Relaxed structures: GdSi on CdS(0001)

The contact is strained to fit the semiconductor's face, in one or more orientations, and the learned potential PET-MAD chose the terminations. DFT then relaxed each cell, with the semiconductor's middle held.

A periodic cell with two interfaces (Cd35Gd30S42Si24), relaxed in r2SCAN:
131
Lattice="0 7.2232 0 -10.4259 -3.6116 0 2.2727 0.8915 41.7355" pbc="T T T"
S -6.255 -1.204 1.277
S -8.341 2.408 1.277
S -4.17 2.408 1.277
S 0 2.408 1.277
S -2.085 6.019 1.277
Cd -8.341 0 2.111
Cd -4.17 0 2.111
Cd -6.255 3.612 2.111
Cd -2.085 3.612 2.111
Cd 0 7.223 2.111
S -8.341 0 4.666
S -4.17 0 4.666
S -6.255 3.612 4.666
S -2.085 3.612 4.666
S 0 7.223 4.666
Cd -6.255 -1.204 5.5
Cd -8.341 2.408 5.5
Cd -4.17 2.408 5.5
Cd 0 2.408 5.5
Cd -2.085 6.019 5.5
S -8.398 2.349 8.042
S 0.108 2.342 7.986
S -4.269 2.441 8.047
S -2.09 5.966 8.016
S -6.16 -1.004 8.141
Cd -6.419 3.793 8.153
Cd -1.832 3.572 8.937
Cd -0.09 7.183 8.863
Cd -8.348 0.003 9.126
Cd -4.042 -1.067 9.714
Gd -4.831 2.261 10.66
S 0.442 3.999 11.136
S -3.046 4.149 11.073
S 0.359 0.39 11.28
S -6.654 0.404 11.543
S -3.367 0.405 11.649
S -6.53 4.043 11.718
Gd -8.457 -1.414 12.528
Gd -8.452 2.205 12.516
Gd -1.322 3.986 13.213
Gd -1.298 0.359 13.341
Gd -5.291 0.343 13.964
Gd -5.48 3.99 14.249
Si -3.134 2.221 14.671
Si -3.111 5.734 14.69
Si -8.896 0.378 14.867
Si -8.8 3.986 14.908
Si -7.37 -1.378 15.577
Si -7.374 2.128 15.576
Si -2.756 0.372 16.132
Gd -0.356 2.171 16.23
Si -2.742 3.977 16.216
Gd -0.36 5.786 16.242
Gd -4.82 -1.422 17.304
Gd -4.833 2.164 17.303
Gd -8.061 0.381 17.914
Gd -8.019 3.988 17.881
Gd -2.057 0.373 19.02
Gd -2.05 3.984 19.049
Si 0.376 2.17 19.176
Si 0.375 5.808 19.178
Si -5.402 0.371 19.569
Si -5.393 3.987 19.561
Si -3.995 2.175 20.359
Si -3.993 5.796 20.356
Si 0.706 3.993 20.747
Si 0.71 0.377 20.771
Gd -7.332 -1.432 20.912
Gd -7.321 2.185 20.915
Gd -1.292 2.187 21.987
Gd -1.32 5.808 21.988
Gd -4.597 0.37 22.637
Gd -4.581 3.982 22.62
Si -6.682 -1.473 23.759
Gd -9.03 0.379 23.764
Si -6.661 2.165 23.77
Gd -9.05 3.954 23.804
Si -1.971 0.425 24.207
Si -2.01 3.988 24.157
Si -0.73 5.797 25.014
Si -0.608 2.245 25.125
Si -6.149 3.956 25.24
Si -6.267 0.345 25.255
Gd -3.801 2.161 25.745
Gd -3.843 5.767 25.685
Gd -7.831 -1.599 26.875
Cd -6.602 1.98 27.328
Gd -0.954 0.452 27.382
Gd -0.612 4.21 27.397
S -8.87 3.082 27.508
S -3.275 3.966 27.718
S -3.58 0.224 27.835
S 0.311 2.278 29.146
S -6.443 -1.638 29.314
Cd -4.626 2.216 29.363
S -1.009 6.006 29.677
Gd -3.683 5.491 29.828
Gd -8.451 3.904 30.062
Cd -6.892 0.875 30.247
Cd 0.863 4.496 30.645
Cd -2.259 1.939 30.685
S -4.011 4.6 32.596
S -6.066 0.856 32.823
S -8.164 4.434 32.763
S -1.864 0.896 32.992
S 0.14 4.394 33.075
Cd -6.025 3.279 33.628
Cd -8.103 -0.375 33.702
Cd -3.997 -0.316 33.695
Cd -2.069 3.344 33.716
Cd 0.218 6.852 33.705
S -8.153 -0.312 36.235
S -3.983 -0.312 36.235
S -6.068 3.299 36.235
S -1.898 3.299 36.235
S 0.188 6.911 36.235
Cd -8.153 -2.72 37.07
Cd -6.068 0.891 37.07
Cd -1.898 0.891 37.07
Cd -3.983 4.503 37.07
Cd 0.188 4.503 37.07
S -8.153 -2.72 39.624
S -6.068 0.891 39.624
S -1.898 0.891 39.624
S -3.983 4.503 39.624
S 0.188 4.503 39.624
Cd -8.153 -0.312 40.458
Cd -3.983 -0.312 40.458
Cd -6.068 3.299 40.458
Cd -1.898 3.299 40.458
Cd 0.188 6.911 40.458

A periodic cell with two interfaces (Cd28Gd26S33Si21), relaxed in r2SCAN:
108
Lattice="0 7.2232 0 -8.3407 0 0 -1.793 -2.56 42.5571" pbc="T T T"
S -8.341 2.408 1.277
S -4.17 2.408 1.277
S -6.255 6.019 1.277
S -2.085 6.019 1.277
Cd -8.341 0 2.111
Cd -4.17 0 2.111
Cd -6.255 3.612 2.111
Cd -2.085 3.612 2.111
S -8.341 0 4.666
S -4.17 0 4.666
S -6.255 3.612 4.666
S -2.085 3.612 4.666
Cd -8.341 2.408 5.5
Cd -4.17 2.408 5.5
Cd -6.255 6.019 5.5
Cd -2.085 6.019 5.5
S -4.347 2.308 8.05
S -2.178 5.782 7.967
S -8.181 2.214 8.093
S -6.505 6.322 8.104
Cd -2.063 3.286 8.528
Cd -6.344 3.913 8.564
Cd -4.149 -0.191 8.694
Cd -0.626 6.314 9.91
Gd -6.675 1.137 10.475
S -2.134 3.454 11.029
S -6.421 3.743 11.149
S -4.314 0.013 11.338
Gd -1.686 0.97 12.276
Gd -4.167 4.582 12.522
Gd -8.662 4.498 12.687
S -7.438 0.921 13.153
Gd -4.841 0.833 14.048
Si -2.522 2.766 14.248
Si -2.425 6.221 14.19
Si -5.827 4.503 14.866
Gd -8.002 -0.848 15.45
Gd -8.029 2.613 15.457
Si -2.083 0.88 15.632
Si -1.905 4.501 15.722
Gd -3.975 -1.007 16.893
Gd -3.978 2.752 16.921
Si -6.219 0.872 17.016
Si -6.361 4.492 17.149
Gd -0.969 0.874 18.346
Gd -0.905 4.487 18.402
Si -6.961 -0.875 18.479
Si -6.962 2.63 18.471
Si -2.765 -0.931 19.815
Si -2.765 2.683 19.814
Gd -5.083 0.88 19.927
Gd -5.099 4.487 19.917
Gd -8.11 -0.927 21.229
Gd -8.111 2.68 21.234
Si -2.119 0.877 21.29
Si -2.124 4.488 21.297
Si -6.301 4.487 22.727
Gd -3.94 -0.929 22.774
Si -6.299 0.88 22.75
Gd -3.926 2.684 22.786
Gd -9.281 0.876 24.118
Gd -9.282 4.487 24.111
Si -6.949 2.683 24.242
Si -6.936 -0.929 24.252
Si -2.803 -0.937 25.557
Gd -5.069 0.901 25.62
Si -2.744 2.697 25.607
Gd -5.055 4.469 25.56
Si -2.151 0.829 26.985
Si -2.146 4.535 27.03
Gd -8.032 -0.95 27.343
Gd -8.157 2.691 27.254
S -6.074 4.411 28.026
S -6.122 0.958 28.139
Gd -4.145 -0.957 28.512
Gd -3.806 2.734 28.752
Cd -1.815 0.482 29.794
S -9.102 2.796 29.892
S -8.228 -1.112 30.153
Gd -7.168 1.26 30.878
Cd -2.335 4.836 30.867
S -5.054 2.844 31.145
Cd -5.754 -1.866 31.35
Cd -4.047 0.367 31.439
S -7.995 1.084 33.521
S -1.857 4.651 33.486
S -3.751 1.009 33.885
S -6.072 4.755 33.864
Cd -3.933 3.506 34.438
Cd -1.65 -0.253 34.494
Cd -8.164 3.464 34.468
Cd -5.947 -0.049 34.554
S -5.963 -0.152 37.057
S -1.793 -0.152 37.057
S -8.048 3.459 37.057
S -3.878 3.459 37.057
Cd -8.048 1.052 37.891
Cd -3.878 1.052 37.891
Cd -5.963 4.663 37.891
Cd -1.793 4.663 37.891
S -8.048 1.052 40.446
S -3.878 1.052 40.446
S -5.963 4.663 40.446
S -1.793 4.663 40.446
Cd -5.963 -0.152 41.28
Cd -1.793 -0.152 41.28
Cd -8.048 3.459 41.28
Cd -3.878 3.459 41.28
